Relaxed crystal structures

Tm2Ge2O7 (C2/m), relaxed in r2SCAN:
{"group": "C2/m", "cell": {"a": 6.877, "b": 8.996, "c": 4.943, "beta": 102.29}, "sites": [["Tm", "4g", 0, 0.3069, 0], ["Ge", "4i", 0.2311, 0, 0.4088], ["O", "2c", 0, 0, 0.5], ["O", "4i", 0.4016, 0, 0.726], ["O", "8j", 0.2402, 0.1604, 0.2112]]}

Tm2SiO5 (C2/c), relaxed in r2SCAN:
{"group": "C2/c", "cell": {"a": 14.267, "b": 6.628, "c": 10.216, "beta": 122.21}, "sites": [["Tm", "8f", 0.5365, 0.7563, 0.4657], ["Tm", "8f", 0.1403, 0.3752, 0.8357], ["Si", "8f", 0.3178, 0.592, 0.1924], ["O", "8f", 0.4115, 0.5038, 0.3612], ["O", "8f", 0.3809, 0.7904, 0.1779], ["O", "8f", 0.2018, 0.6487, 0.1756], ["O", "8f", 0.2984, 0.4302, 0.0607], ["O", "8f", 0.018, 0.4029, 0.8981]]}

LaTmSiO5 (C2/c), relaxed in r2SCAN:
{"group": "C2/c", "cell": {"a": 14.563, "b": 6.772, "c": 10.79, "beta": 122.4}, "sites": [["La", "8f", 0.5395, 0.7538, 0.464], ["Tm", "8f", 0.1407, 0.3698, 0.8333], ["Si", "8f", 0.3149, 0.5862, 0.1882], ["O", "8f", 0.4113, 0.4844, 0.3399], ["O", "8f", 0.3693, 0.7936, 0.1769], ["O", "8f", 0.2066, 0.6287, 0.1896], ["O", "8f", 0.2922, 0.433, 0.0571], ["O", "8f", 0.018, 0.4028, 0.8896]]}

Tm2SiO5 (P21/c), relaxed in B3LYP:
{"group": "P2_1/c", "cell": {"a": 9.179, "b": 6.662, "c": 6.724, "beta": 100.73}, "sites": [["Tm", "4e", 0.1479, 0.141, 0.5059], ["Tm", "4e", 0.5354, 0.6176, 0.2254], ["Si", "4e", 0.2026, 0.597, 0.5116], ["O", "4e", 0.2087, 0.4394, 0.7053], ["O", "4e", 0.1533, 0.4372, 0.3291], ["O", "4e", 0.3827, 0.6476, 0.5405], ["O", "4e", 0.0996, 0.7948, 0.5035], ["O", "4e", 0.3939, 0.3764, 0.0765]]}

NdTmSiO5 (C2/c), relaxed in r2SCAN:
{"group": "C2/c", "cell": {"a": 14.509, "b": 6.733, "c": 10.618, "beta": 122.43}, "sites": [["Nd", "8f", 0.5381, 0.7542, 0.4625], ["Tm", "8f", 0.1401, 0.3691, 0.8329], ["Si", "8f", 0.3157, 0.5879, 0.1886], ["O", "8f", 0.4113, 0.4874, 0.3445], ["O", "8f", 0.3732, 0.7939, 0.1792], ["O", "8f", 0.2054, 0.634, 0.1851], ["O", "8f", 0.2944, 0.4341, 0.0564], ["O", "8f", 0.0188, 0.4015, 0.8921]]}

NdTmSiO5 (P21/c), relaxed in r2SCAN:
{"group": "P2_1/c", "cell": {"a": 9.306, "b": 6.904, "c": 6.815, "beta": 109.29}, "sites": [["Nd", "4e", 0.1154, 0.1413, 0.411], ["Tm", "4e", 0.5308, 0.6252, 0.2243], ["Si", "4e", 0.2113, 0.5908, 0.4614], ["O", "4e", 0.2146, 0.4332, 0.6444], ["O", "4e", 0.1434, 0.4583, 0.2552], ["O", "4e", 0.3914, 0.6416, 0.5179], ["O", "4e", 0.0972, 0.7696, 0.4395], ["O", "4e", 0.3935, 0.3796, 0.0563]]}

NdTmSiO5 (P21/c), relaxed in r2SCAN:
{"group": "P2_1/c", "cell": {"a": 9.048, "b": 6.932, "c": 6.761, "beta": 104.91}, "sites": [["Tm", "4e", 0.1209, 0.1411, 0.4408], ["Nd", "4e", 0.5288, 0.624, 0.2382], ["Si", "4e", 0.1913, 0.5861, 0.4717], ["O", "4e", 0.194, 0.4268, 0.6556], ["O", "4e", 0.1217, 0.4498, 0.2729], ["O", "4e", 0.3764, 0.6321, 0.506], ["O", "4e", 0.1019, 0.7833, 0.4828], ["O", "4e", 0.3731, 0.3826, 0.0514]]}
